Relaxed structures from a DFT study of interstitial H at the Σ11 (113)[1-10] symmetric tilt grain boundary in fluorite CoSi2

They can include metastable forms and reference structures, such as a clean host or a free molecule. Learned potentials proposed many of the starting structures, and made any amorphous part.

A periodic cell (Co60HSi120), relaxed in r2SCAN with the first 26 atoms held:
181
Lattice="9.3966 6.233 0 -5.638 6.233 0 0 0 24.167" pbc="T T T"
Si -1.751 3.025 0.036
Si 1.753 2.995 0.038
Si 3.632 9.229 0.038
Si 0.128 9.258 0.036
Si -3.774 4.719 1.103
Si 3.744 4.719 1.103
Si 0.012 4.784 1.135
Si 1.891 11.017 1.135
Si -1.89 6.442 1.382
Si 5.627 6.442 1.382
Si 0.009 0.153 1.489
Si 1.889 6.386 1.489
Si 1.903 6.186 22.574
Si 3.783 12.419 22.574
Si -1.891 6.326 22.694
Si 5.626 6.326 22.694
Co -0.003 2.228 22.853
Co 1.876 8.461 22.853
Si -3.765 4.527 23.04
Si 3.752 4.527 23.04
Si -0.001 4.692 23.037
Si 1.878 10.925 23.037
Co -3.831 6.83 24.094
Co 3.687 6.83 24.094
Co 0.06 6.886 24.142
Co 7.578 6.886 24.142
Co -1.873 4.11 2.03
Co 5.644 4.109 2.03
Co 1.87 4.046 2.054
Co 3.749 10.278 2.053
Si 1.883 1.767 2.288
Si -0.001 8.033 2.285
Si 3.761 8 2.288
Si 7.517 8.033 2.285
Si -0.011 3.491 3.288
Si 3.768 3.49 3.274
Si 1.866 9.724 3.287
Si 5.647 9.723 3.273
Co -0.001 1.214 3.482
Co -1.874 7.443 3.453
Co 1.875 7.447 3.481
Co 5.642 7.442 3.451
Si 1.878 5.192 4.047
Si 3.757 11.426 4.046
Si -1.876 5.2 4.053
Si 5.638 5.2 4.052
Si -3.752 6.881 4.722
Si -0.006 6.893 4.745
Si 3.764 6.879 4.718
Si 7.512 6.893 4.741
Co -3.757 4.629 5.248
Co 3.76 4.628 5.249
Co -0.001 4.636 5.259
Co 1.875 10.869 5.255
Si -1.873 8.555 5.547
Si 5.644 8.555 5.544
Si -0.002 2.33 5.552
Si 1.872 8.563 5.552
Si -1.879 4.062 6.436
Si 1.88 4.057 6.43
Si 5.635 4.062 6.439
Si 3.756 10.285 6.419
Co 1.881 1.747 6.729
Co 3.758 7.977 6.719
Co -0.002 7.996 6.767
Co 7.518 8 6.762
Si -3.766 5.738 7.235
Si 0.009 5.739 7.248
Si 3.751 5.736 7.244
Si 7.518 5.742 7.243
Si 0.004 1.191 7.948
Si 5.631 7.421 7.944
Si -1.883 7.427 7.959
Si 1.884 7.428 7.951
Co -1.878 5.181 8.507
Co 1.879 5.181 8.505
Co 5.634 5.188 8.502
Co 3.746 11.406 8.488
Si -1.874 2.888 8.74
Si 1.889 2.865 8.676
Si -0.001 9.136 8.737
Si 3.764 9.089 8.668
Si -3.71 4.572 9.593
Si -0.066 4.609 9.679
Si 3.838 4.612 9.696
Si 1.818 10.859 9.673
Co 0.042 2.32 10.009
Co -1.9 8.54 10.009
Co 5.61 8.501 9.998
Co 1.917 8.585 9.996
Si -0.02 0.052 10.474
Si 1.855 6.303 10.483
Si 5.655 6.147 10.607
Si -1.839 6.201 10.551
Co 1.885 4.027 10.769
Co 3.802 10.258 10.775
Si 1.899 1.543 10.964
Si 3.757 7.781 10.95
Si 7.522 7.94 10.954
Si 0.015 7.969 10.956
H -2.628 4.419 11.981
Co 0.088 5.679 12.007
Co 7.611 5.654 12.011
Si 3.635 3.236 12.121
Si 0.151 3.261 12.124
Co -3.674 5.519 12.101
Co 3.703 5.599 12.058
Si 5.523 9.394 12.121
Si 2.022 9.49 12.123
Si 1.884 1.448 13.217
Si 3.744 7.69 13.22
Si 0.023 7.782 13.185
Si 7.533 7.756 13.188
Si 5.654 6.033 13.465
Si -1.829 6.083 13.541
Si 1.869 6.1 13.575
Si 3.769 12.316 13.577
Co 0.019 2.19 14.129
Co -1.879 8.394 14.122
Co 1.894 8.44 14.143
Co 5.631 8.362 14.122
Si -3.774 4.424 14.44
Si 0 4.469 14.382
Si 3.758 4.461 14.374
Si 1.875 10.715 14.382
Si -1.878 2.748 15.363
Si 1.894 2.759 15.375
Si -0.003 8.996 15.366
Si 3.771 8.985 15.382
Co 5.63 5.041 15.541
Co -1.879 5.028 15.555
Co 1.878 5.037 15.569
Co 3.75 11.266 15.582
Si -0.001 1.053 16.136
Si -1.88 7.279 16.138
Si 1.881 7.289 16.136
Si 5.636 7.279 16.148
Si -3.754 5.588 16.838
Si -0.003 5.599 16.817
Si 3.762 5.588 16.834
Si 7.507 5.601 16.815
Co 1.881 1.611 17.344
Co -0.001 7.85 17.338
Co 7.516 7.851 17.342
Co 3.76 7.843 17.353
Si -1.882 3.92 17.643
Si 1.884 3.918 17.641
Si 5.631 3.925 17.635
Si 3.76 10.148 17.648
Si 0.001 2.19 18.518
Si -1.877 8.416 18.528
Si 1.877 8.424 18.519
Si 5.64 8.417 18.532
Co 0.002 4.499 18.816
Co 1.876 10.733 18.816
Co -3.758 4.482 18.855
Co 3.76 4.482 18.853
Si -3.766 6.739 19.339
Si 0.007 6.743 19.334
Si 3.75 6.738 19.342
Si 7.524 6.743 19.337
Si -1.872 5.053 20.043
Si 1.876 5.054 20.039
Si 5.643 5.054 20.044
Si 3.753 11.286 20.039
Co 0.001 1.069 20.593
Co -1.877 7.29 20.592
Co 1.878 7.302 20.593
Co 5.64 7.29 20.594
Si 3.764 3.347 20.827
Si -0.006 3.385 20.763
Si 1.871 9.619 20.763
Si 5.643 9.58 20.828
Si 1.952 1.624 21.766
Si -0.08 7.878 21.785
Si 3.83 7.857 21.767
Si 7.438 7.879 21.785
Co 1.85 3.908 22.082
Co -1.854 3.96 22.097
Co 5.662 3.959 22.097
Co 3.729 10.142 22.082

A periodic cell (Co60HSi120), relaxed in r2SCAN with the first 26 atoms held:
181
Lattice="9.3966 6.233 0 -5.638 6.233 0 0 0 24.167" pbc="T T T"
Si -1.751 3.025 0.036
Si 1.753 2.995 0.038
Si 3.632 9.229 0.038
Si 0.128 9.258 0.036
Si -3.774 4.719 1.103
Si 3.744 4.719 1.103
Si 0.012 4.784 1.135
Si 1.891 11.017 1.135
Si -1.89 6.442 1.382
Si 5.627 6.442 1.382
Si 0.009 0.153 1.489
Si 1.889 6.386 1.489
Si 1.903 6.186 22.574
Si 3.783 12.419 22.574
Si -1.891 6.326 22.694
Si 5.626 6.326 22.694
Co -0.003 2.228 22.853
Co 1.876 8.461 22.853
Si -3.765 4.527 23.04
Si 3.752 4.527 23.04
Si -0.001 4.692 23.037
Si 1.878 10.925 23.037
Co -3.831 6.83 24.094
Co 3.687 6.83 24.094
Co 0.06 6.886 24.142
Co 7.578 6.886 24.142
Co -1.873 4.11 2.033
Co 5.644 4.11 2.032
Co 1.87 4.045 2.055
Co 3.749 10.278 2.055
Si 1.882 1.766 2.291
Si -0.001 8.032 2.286
Si 3.761 7.999 2.29
Si 7.516 8.032 2.287
Si -0.012 3.492 3.293
Si 3.768 3.49 3.277
Si 1.866 9.723 3.29
Si 5.647 9.721 3.275
Co -0.004 1.213 3.483
Co -1.874 7.441 3.452
Co 1.876 7.446 3.484
Co 5.642 7.441 3.454
Si 3.757 11.424 4.049
Si -1.877 5.197 4.059
Si 1.877 5.191 4.05
Si 5.638 5.197 4.057
Si -3.752 6.877 4.722
Si -0.007 6.89 4.746
Si 3.763 6.877 4.722
Si 7.511 6.89 4.746
Co -3.759 4.624 5.252
Co 0 4.635 5.268
Co 3.756 4.626 5.257
Co 1.877 10.867 5.262
Si -1.874 8.551 5.549
Si 5.641 8.551 5.55
Si -0.004 2.326 5.554
Si 1.872 8.56 5.555
Si -1.883 4.061 6.444
Si 1.879 4.052 6.44
Si 5.635 4.058 6.442
Si 3.758 10.284 6.431
Co 1.879 1.74 6.725
Co 3.753 7.971 6.728
Co -0.002 7.991 6.771
Co 7.518 7.996 6.768
Si -3.768 5.732 7.247
Si 0.01 5.735 7.259
Si 3.747 5.73 7.254
Si 7.526 5.738 7.251
Si 0.005 1.192 7.956
Si -1.887 7.427 7.961
Si 1.883 7.417 7.957
Si 5.63 7.423 7.951
Co -1.886 5.19 8.506
Co 1.879 5.154 8.541
Co 5.638 5.188 8.503
Co 3.76 11.408 8.508
Si 1.884 2.847 8.676
Si -1.879 2.897 8.741
Si -0.011 9.132 8.739
Si 3.766 9.09 8.673
Si -3.68 4.595 9.699
Si -0.079 4.616 9.67
Si 3.842 4.603 9.69
Si 1.809 10.857 9.678
Co 0.044 2.348 10.013
Co -1.922 8.539 10.021
Co 5.619 8.514 10.004
Co 1.903 8.576 9.995
Si -0.021 0.049 10.49
Si 1.854 6.327 10.477
Si -1.87 6.15 10.602
Si 5.651 6.154 10.602
Co 1.879 4.08 10.842
Co 3.76 10.233 10.766
Si 3.763 7.797 10.95
Si 1.881 1.502 10.953
Si 7.524 7.935 10.951
Si 0 7.957 10.954
Co 3.733 5.623 12.049
Co 0.042 5.684 11.998
Co 7.594 5.655 12.008
Si 3.718 3.229 12.117
Si 0.042 3.253 12.12
Co -3.816 5.549 12.058
Si 5.531 9.44 12.118
Si 1.994 9.494 12.121
H 1.876 3.776 12.301
Si 1.867 1.435 13.208
Si 3.749 7.714 13.217
Si 0.015 7.771 13.189
Si 7.53 7.754 13.188
Si -1.875 6.038 13.469
Si 5.651 6.041 13.467
Si 1.871 6.13 13.595
Si 3.754 12.322 13.57
Co 0.01 2.202 14.13
Co -1.889 8.376 14.11
Co 1.889 8.447 14.139
Co 5.634 8.362 14.121
Si -3.757 4.439 14.369
Si -0.006 4.482 14.375
Si 3.764 4.453 14.374
Si 1.877 10.721 14.375
Si -1.887 2.755 15.361
Si 1.89 2.754 15.367
Si -0.012 8.993 15.363
Si 3.774 8.99 15.378
Co -1.883 5.037 15.536
Co 5.633 5.04 15.538
Co 1.881 5.034 15.562
Co 3.763 11.267 15.567
Si 0.002 1.056 16.13
Si -1.88 7.281 16.134
Si 1.882 7.289 16.132
Si 5.636 7.28 16.145
Si -3.752 5.588 16.829
Si -0.006 5.6 16.807
Si 3.764 5.589 16.831
Si 7.513 5.6 16.808
Co 1.883 1.611 17.342
Co 3.76 7.844 17.348
Co -0.001 7.85 17.334
Co 7.518 7.85 17.337
Si -1.884 3.924 17.631
Si 1.884 3.917 17.635
Si 5.633 3.925 17.633
Si 3.764 10.151 17.64
Si 0.001 2.19 18.514
Si -1.876 8.416 18.526
Si 1.878 8.424 18.516
Si 5.641 8.417 18.528
Co 0.001 4.501 18.808
Co 3.76 4.482 18.849
Co 1.879 10.734 18.811
Co -3.756 4.483 18.85
Si -3.766 6.74 19.335
Si 0.007 6.744 19.332
Si 3.751 6.739 19.339
Si 7.525 6.744 19.333
Si -1.872 5.053 20.04
Si 1.875 5.054 20.036
Si 5.645 5.053 20.04
Si 3.755 11.287 20.036
Co 0.001 1.07 20.592
Co -1.877 7.29 20.59
Co 1.879 7.303 20.592
Co 5.641 7.29 20.591
Si 3.764 3.348 20.825
Si -0.007 3.387 20.759
Si 1.872 9.62 20.76
Si 5.644 9.581 20.825
Si 1.952 1.624 21.765
Si -0.08 7.879 21.783
Si 3.831 7.857 21.765
Si 7.438 7.879 21.784
Co 1.85 3.909 22.081
Co -1.854 3.96 22.096
Co 5.663 3.96 22.096
Co 3.729 10.142 22.081

A periodic cell (Co60HSi120), relaxed in r2SCAN with the first 26 atoms held:
181
Lattice="9.3966 6.233 0 -5.638 6.233 0 0 0 24.167" pbc="T T T"
Si -1.751 3.025 0.036
Si 1.753 2.995 0.038
Si 3.632 9.229 0.038
Si 0.128 9.258 0.036
Si -3.774 4.719 1.103
Si 3.744 4.719 1.103
Si 0.012 4.784 1.135
Si 1.891 11.017 1.135
Si -1.89 6.442 1.382
Si 5.627 6.442 1.382
Si 0.009 0.153 1.489
Si 1.889 6.386 1.489
Si 1.903 6.186 22.574
Si 3.783 12.419 22.574
Si -1.891 6.326 22.694
Si 5.626 6.326 22.694
Co -0.003 2.228 22.853
Co 1.876 8.461 22.853
Si -3.765 4.527 23.04
Si 3.752 4.527 23.04
Si -0.001 4.692 23.037
Si 1.878 10.925 23.037
Co -3.831 6.83 24.094
Co 3.687 6.83 24.094
Co 0.06 6.886 24.142
Co 7.578 6.886 24.142
Co -1.873 4.109 2.034
Co 5.644 4.109 2.033
Co 1.87 4.045 2.056
Co 3.749 10.278 2.056
Si 1.883 1.766 2.291
Si 0 8.032 2.288
Si 3.762 7.999 2.29
Si 7.516 8.032 2.288
Si -0.011 3.491 3.294
Si 3.769 3.489 3.278
Si 1.867 9.724 3.295
Si 5.647 9.722 3.279
Co -0.003 1.212 3.484
Co -1.874 7.44 3.453
Co 1.877 7.445 3.484
Co 5.642 7.44 3.454
Si -1.877 5.196 4.06
Si 1.88 5.19 4.053
Si 5.641 5.196 4.059
Si 3.755 11.422 4.052
Si -3.752 6.877 4.724
Si -0.005 6.888 4.747
Si 3.764 6.877 4.727
Si 7.511 6.888 4.746
Co -3.76 4.626 5.258
Co 0 4.633 5.269
Co 3.762 4.624 5.258
Co 1.876 10.866 5.27
Si -0.002 2.324 5.559
Si -1.871 8.549 5.551
Si 1.875 8.557 5.559
Si 5.642 8.551 5.551
Si 1.882 4.045 6.435
Si -1.882 4.056 6.446
Si 3.757 10.284 6.439
Si 5.636 4.056 6.455
Co 1.883 1.734 6.731
Co 3.758 7.973 6.734
Co 0.001 7.987 6.77
Co 7.515 7.989 6.766
Si -3.766 5.725 7.259
Si 0.012 5.729 7.266
Si 3.755 5.73 7.253
Si 7.521 5.734 7.263
Si 0.004 1.182 7.952
Si -1.881 7.413 7.963
Si 1.884 7.415 7.962
Si 5.631 7.422 7.962
Co -1.881 5.174 8.511
Co 1.894 5.158 8.515
Co 5.635 5.187 8.524
Co 3.752 11.402 8.523
Si 1.904 2.843 8.685
Si -1.88 2.89 8.74
Si 3.752 9.088 8.685
Si -0.008 9.121 8.752
Si -3.695 4.592 9.698
Si -0.059 4.603 9.688
Si 3.84 4.585 9.703
Si 1.805 10.862 9.696
Co 0.04 2.326 9.985
Co -1.882 8.499 10.026
Co 5.613 8.531 10.008
Co 1.882 8.567 10.005
Si -0.015 0.055 10.509
Si 1.886 6.262 10.497
Si -1.884 6.117 10.617
Si 5.639 6.199 10.617
Co 1.902 3.976 10.778
Co 3.743 10.225 10.782
Si 0.008 7.79 10.921
Si 1.892 1.556 10.961
Si 3.744 7.822 10.953
Si 7.531 7.964 10.951
Co 0.066 5.571 12.016
Co 7.608 5.734 12.008
Si 0.109 3.217 12.124
Si 3.965 3.301 12.094
H 5.632 3.763 12.089
Co -3.818 5.589 12.062
Co 3.659 5.678 12.057
Si 5.527 9.464 12.12
Si 1.657 9.566 12.097
Si 1.87 1.489 13.216
Si 0.014 7.675 13.18
Si 3.736 7.762 13.216
Si 7.535 7.795 13.194
Si -1.876 6.031 13.469
Si 5.636 6.103 13.473
Si 1.877 6.093 13.571
Si 3.753 12.337 13.564
Co -1.866 8.377 14.09
Co 1.861 8.446 14.12
Co 5.632 8.4 14.126
Co 0.012 2.193 14.158
Si -3.763 4.467 14.372
Si -0.003 4.473 14.372
Si 3.751 4.453 14.36
Si 1.88 10.728 14.36
Si -1.886 2.764 15.369
Si 1.909 2.758 15.365
Si -0.015 8.997 15.35
Si 3.749 8.999 15.369
Co -1.884 5.043 15.54
Co 5.63 5.049 15.521
Co 1.885 5.034 15.566
Co 3.755 11.273 15.566
Si -0.001 1.056 16.143
Si -1.879 7.289 16.124
Si 1.878 7.295 16.117
Si 5.633 7.29 16.134
Si -3.754 5.591 16.827
Si -0.004 5.603 16.804
Si 3.764 5.593 16.824
Si 7.505 5.604 16.802
Co 1.885 1.614 17.342
Co 3.755 7.848 17.339
Co -0.001 7.855 17.33
Co 7.512 7.852 17.342
Si -1.886 3.929 17.634
Si 1.884 3.92 17.636
Si 5.631 3.931 17.621
Si 3.761 10.155 17.637
Si 0.002 2.193 18.514
Si -1.874 8.419 18.524
Si 1.877 8.425 18.512
Si 5.635 8.42 18.526
Co -3.759 4.486 18.85
Co -0.001 4.503 18.808
Co 3.761 4.486 18.846
Co 1.877 10.736 18.805
Si -3.765 6.743 19.336
Si 0.007 6.748 19.328
Si 3.749 6.743 19.334
Si 7.523 6.746 19.335
Si -1.873 5.056 20.039
Si 1.875 5.056 20.034
Si 5.644 5.056 20.038
Si 3.751 11.288 20.035
Co 0 1.071 20.591
Co -1.876 7.293 20.59
Co 1.878 7.305 20.591
Co 5.638 7.292 20.591
Si -0.007 3.389 20.759
Si 3.765 3.351 20.822
Si 1.871 9.622 20.757
Si 5.643 9.583 20.824
Si 1.952 1.625 21.765
Si -0.08 7.88 21.783
Si 3.829 7.858 21.765
Si 7.438 7.88 21.782
Co 1.85 3.909 22.08
Co -1.854 3.961 22.095
Co 5.663 3.961 22.095
Co 3.728 10.143 22.08

A periodic cell (Co60HSi120), relaxed in r2SCAN with the first 26 atoms held:
181
Lattice="9.3966 6.233 0 -5.638 6.233 0 0 0 24.167" pbc="T T T"
Si -1.751 3.025 0.036
Si 1.753 2.995 0.038
Si 3.632 9.229 0.038
Si 0.128 9.258 0.036
Si -3.774 4.719 1.103
Si 3.744 4.719 1.103
Si 0.012 4.784 1.135
Si 1.891 11.017 1.135
Si -1.89 6.442 1.382
Si 5.627 6.442 1.382
Si 0.009 0.153 1.489
Si 1.889 6.386 1.489
Si 1.903 6.186 22.574
Si 3.783 12.419 22.574
Si -1.891 6.326 22.694
Si 5.626 6.326 22.694
Co -0.003 2.228 22.853
Co 1.876 8.461 22.853
Si -3.765 4.527 23.04
Si 3.752 4.527 23.04
Si -0.001 4.692 23.037
Si 1.878 10.925 23.037
Co -3.831 6.83 24.094
Co 3.687 6.83 24.094
Co 0.06 6.886 24.142
Co 7.578 6.886 24.142
Co -1.873 4.11 2.031
Co 5.644 4.109 2.031
Co 1.869 4.045 2.054
Co 3.749 10.278 2.054
Si 1.882 1.767 2.289
Si -0.002 8.032 2.285
Si 3.761 8 2.288
Si 7.516 8.033 2.285
Si -0.013 3.492 3.29
Si 3.767 3.489 3.274
Si 1.866 9.723 3.288
Si 5.647 9.722 3.273
Co -0.004 1.214 3.482
Co -1.876 7.442 3.453
Co 1.874 7.446 3.481
Co 5.642 7.441 3.451
Si 1.875 5.192 4.048
Si 3.755 11.425 4.047
Si -1.879 5.198 4.054
Si 5.637 5.198 4.053
Si -3.755 6.879 4.722
Si -0.008 6.892 4.744
Si 3.763 6.877 4.717
Si 7.51 6.891 4.743
Co -3.76 4.627 5.249
Co 3.757 4.627 5.249
Co -0.004 4.636 5.262
Co 1.874 10.868 5.259
Si -1.878 8.554 5.547
Si 5.642 8.553 5.544
Si -0.007 2.329 5.553
Si 1.871 8.561 5.552
Si -1.884 4.062 6.44
Si 1.877 4.055 6.431
Si 5.632 4.061 6.44
Si 3.755 10.283 6.424
Co 1.876 1.744 6.727
Co 3.756 7.973 6.718
Co -0.005 7.997 6.766
Co 7.513 7.995 6.765
Si -3.768 5.734 7.241
Si 3.746 5.733 7.244
Si 7.517 5.737 7.248
Si 0.005 5.74 7.252
Si 0.001 1.19 7.947
Si 1.881 7.425 7.949
Si -1.889 7.425 7.955
Si 5.628 7.423 7.951
Co -1.883 5.188 8.506
Co 1.879 5.179 8.508
Co 5.625 5.188 8.505
Co 3.752 11.395 8.501
Si -1.884 2.898 8.735
Si 1.886 2.863 8.675
Si -0.012 9.128 8.739
Si 3.762 9.081 8.666
Si -3.69 4.591 9.661
Si -0.072 4.627 9.678
Si 3.832 4.596 9.698
Si 1.799 10.853 9.664
Co 0.03 2.344 9.997
Co -1.913 8.513 10.016
Co 5.609 8.527 10.009
Co 1.909 8.576 9.994
Si -0.035 0.083 10.436
Si 1.856 6.296 10.491
Si -1.88 6.149 10.607
Si 5.639 6.15 10.604
Co 1.878 4.02 10.772
Co 3.746 10.284 10.797
Si 7.527 7.937 10.946
Si 1.872 1.547 10.964
Si 3.758 7.79 10.954
Si 0.003 7.948 10.953
Co 0.06 5.662 12.011
Co 7.569 5.674 11.995
Si 3.634 3.228 12.119
Si 0.123 3.265 12.123
Co -3.847 5.536 12.113
Co 3.696 5.595 12.056
Si 5.642 9.383 12.115
Si 1.946 9.485 12.113
H 4.275 10.649 12.228
Si 1.864 1.462 13.219
Si 3.75 7.704 13.214
Si 0.013 7.763 13.187
Si 7.537 7.764 13.187
Si -1.875 6.036 13.481
Si 5.643 6.035 13.466
Si 1.872 6.101 13.57
Si 3.738 12.376 13.64
Co 0.009 2.219 14.142
Co -1.889 8.367 14.114
Co 1.89 8.442 14.133
Co 5.637 8.363 14.122
Si -3.743 4.432 14.417
Si 3.761 4.447 14.369
Si 0.002 4.493 14.378
Si 1.881 10.715 14.377
Si -1.885 2.757 15.371
Si 1.895 2.762 15.376
Si -0.011 8.989 15.361
Si 3.771 8.988 15.376
Co 5.637 5.036 15.535
Co -1.874 5.038 15.554
Co 1.889 5.04 15.566
Co 3.762 11.265 15.582
Si 0.005 1.059 16.14
Si -1.877 7.282 16.142
Si 1.884 7.293 16.131
Si 5.64 7.277 16.145
Si -3.748 5.592 16.839
Si 0.003 5.603 16.813
Si 3.768 5.588 16.831
Si 7.51 5.599 16.815
Co 1.885 1.615 17.347
Co 3.764 7.843 17.348
Co 7.519 7.849 17.341
Co 0.003 7.854 17.337
Si -1.881 3.924 17.642
Si 1.887 3.922 17.639
Si 5.635 3.925 17.633
Si 3.764 10.147 17.647
Si 0.003 2.192 18.519
Si -1.873 8.418 18.529
Si 1.882 8.424 18.517
Si 5.643 8.417 18.531
Co 0.004 4.502 18.814
Co 1.88 10.734 18.815
Co -3.755 4.482 18.855
Co 3.763 4.483 18.851
Si -3.765 6.74 19.339
Si 0.009 6.745 19.333
Si 3.752 6.74 19.34
Si 7.526 6.744 19.337
Si -1.87 5.054 20.043
Si 1.878 5.055 20.038
Si 5.645 5.054 20.043
Si 3.755 11.287 20.039
Co 0.002 1.07 20.593
Co -1.875 7.291 20.591
Co 1.88 7.303 20.593
Co 5.641 7.29 20.593
Si 3.765 3.348 20.826
Si -0.006 3.387 20.762
Si 1.872 9.619 20.762
Si 5.644 9.58 20.828
Si 1.953 1.624 21.766
Si -0.079 7.879 21.785
Si 3.831 7.857 21.767
Si 7.439 7.878 21.785
Co 1.85 3.909 22.082
Co -1.854 3.96 22.097
Co 5.663 3.96 22.097
Co 3.729 10.142 22.082

A periodic cell (Co60HSi120), relaxed in r2SCAN with the first 26 atoms held:
181
Lattice="9.3966 6.233 0 -5.638 6.233 0 0 0 24.167" pbc="T T T"
Si -1.751 3.025 0.036
Si 1.753 2.995 0.038
Si 3.632 9.229 0.038
Si 0.128 9.258 0.036
Si -3.774 4.719 1.103
Si 3.744 4.719 1.103
Si 0.012 4.784 1.135
Si 1.891 11.017 1.135
Si -1.89 6.442 1.382
Si 5.627 6.442 1.382
Si 0.009 0.153 1.489
Si 1.889 6.386 1.489
Si 1.903 6.186 22.574
Si 3.783 12.419 22.574
Si -1.891 6.326 22.694
Si 5.626 6.326 22.694
Co -0.003 2.228 22.853
Co 1.876 8.461 22.853
Si -3.765 4.527 23.04
Si 3.752 4.527 23.04
Si -0.001 4.692 23.037
Si 1.878 10.925 23.037
Co -3.831 6.83 24.094
Co 3.687 6.83 24.094
Co 0.06 6.886 24.142
Co 7.578 6.886 24.142
Co -1.873 4.11 2.03
Co 5.645 4.11 2.03
Co 1.87 4.046 2.053
Co 3.748 10.279 2.054
Si 1.882 1.767 2.288
Si -0.001 8.033 2.284
Si 3.761 8 2.288
Si 7.516 8.033 2.285
Si -0.012 3.49 3.287
Si 3.769 3.491 3.273
Si 1.867 9.725 3.29
Si 5.647 9.722 3.272
Co -0.004 1.213 3.481
Co -1.874 7.444 3.451
Co 1.875 7.448 3.482
Co 5.642 7.443 3.45
Si 1.878 5.194 4.045
Si 3.755 11.426 4.047
Si -1.879 5.2 4.051
Si 5.641 5.201 4.052
Si -3.753 6.88 4.718
Si -0.007 6.894 4.744
Si 3.764 6.882 4.721
Si 7.51 6.892 4.742
Co -3.759 4.629 5.246
Co 3.762 4.631 5.246
Co -0.004 4.636 5.256
Co 1.875 10.87 5.261
Si -1.875 8.557 5.544
Si 5.642 8.556 5.544
Si -0.006 2.33 5.551
Si 1.873 8.564 5.553
Si -1.886 4.06 6.434
Si 1.882 4.053 6.419
Si 5.633 4.066 6.443
Si 3.758 10.289 6.427
Co 1.879 1.743 6.721
Co 3.759 7.983 6.723
Co -0.005 8.002 6.768
Co 7.514 7.996 6.762
Si -3.771 5.733 7.242
Si 0.009 5.747 7.234
Si 3.758 5.74 7.24
Si 7.525 5.74 7.252
Si 0.004 1.184 7.943
Si 1.884 7.429 7.946
Si -1.889 7.43 7.955
Si 5.63 7.428 7.955
Co -1.885 5.187 8.496
Co 1.89 5.179 8.486
Co 5.639 5.194 8.508
Co 3.756 11.401 8.507
Si -1.891 2.892 8.736
Si 1.885 2.862 8.665
Si -0.011 9.14 8.741
Si 3.758 9.088 8.677
Si -0.045 4.593 9.573
Si -3.682 4.597 9.695
Si 3.825 4.617 9.692
Si 1.802 10.847 9.685
Co 0.034 2.323 9.982
Co 5.612 8.519 10.015
Co -1.917 8.551 10.009
Co 1.891 8.552 10.007
Si -0.025 0.055 10.485
Si -1.886 6.206 10.534
Si 1.844 6.288 10.479
Si 5.643 6.154 10.613
Co 1.843 4.033 10.772
Co 3.754 10.244 10.765
Si 1.877 1.554 10.952
Si 3.754 7.786 10.953
Si 7.527 7.944 10.952
Si -0.018 7.951 10.961
H -1.102 4.473 11.98
Co -0.065 5.592 12.028
Co 7.585 5.651 12.013
Si 0.117 3.199 12.12
Si 3.597 3.238 12.123
Co -3.834 5.605 12.056
Co 3.668 5.606 12.062
Si 2.015 9.484 12.124
Si 5.496 9.459 12.122
Si 1.866 1.466 13.217
Si 3.741 7.695 13.219
Si -0.005 7.753 13.186
Si 7.534 7.763 13.187
Si 5.644 6.038 13.464
Si -1.9 6.082 13.544
Si 1.849 6.086 13.581
Si 3.746 12.328 13.578
Co 0.012 2.202 14.143
Co -1.895 8.395 14.123
Co 1.876 8.421 14.132
Co 5.63 8.369 14.114
Si -3.757 4.442 14.377
Si 3.762 4.461 14.38
Si 1.875 10.707 14.374
Si 0.02 4.456 14.457
Si -1.895 2.75 15.366
Si 1.889 2.759 15.387
Si -0.013 8.995 15.361
Si 3.764 8.983 15.375
Co 5.64 5.042 15.539
Co -1.883 5.031 15.554
Co 1.895 5.039 15.589
Co 3.762 11.26 15.566
Si 0.003 1.049 16.136
Si -1.881 7.281 16.14
Si 1.885 7.291 16.139
Si 5.637 7.282 16.141
Si -3.756 5.585 16.838
Si -0.003 5.603 16.823
Si 3.773 5.592 16.839
Si 7.515 5.598 16.809
Co 7.518 7.846 17.34
Co -0.001 7.853 17.336
Co 1.882 1.608 17.35
Co 3.764 7.848 17.351
Si -1.886 3.919 17.643
Si 5.634 3.926 17.634
Si 3.765 10.151 17.642
Si 1.888 3.915 17.651
Si 0.001 2.189 18.519
Si -1.875 8.417 18.53
Si 1.88 8.423 18.518
Si 5.644 8.416 18.532
Co 0.001 4.499 18.816
Co 1.88 10.733 18.811
Co -3.757 4.482 18.857
Co 3.764 4.483 18.856
Si -3.765 6.738 19.342
Si 0.008 6.744 19.335
Si 3.752 6.74 19.34
Si 7.525 6.743 19.337
Si -1.872 5.054 20.044
Si 1.876 5.054 20.04
Si 5.647 5.054 20.044
Si 3.754 11.286 20.039
Co 0 1.069 20.594
Co -1.876 7.29 20.593
Co 1.879 7.303 20.593
Co 5.642 7.29 20.594
Si 3.766 3.347 20.828
Si -0.006 3.385 20.763
Si 1.873 9.619 20.761
Si 5.644 9.579 20.829
Si 1.952 1.624 21.766
Si -0.079 7.879 21.785
Si 3.83 7.857 21.766
Si 7.438 7.878 21.786
Co 1.85 3.908 22.082
Co -1.854 3.96 22.097
Co 5.663 3.959 22.097
Co 3.729 10.141 22.082
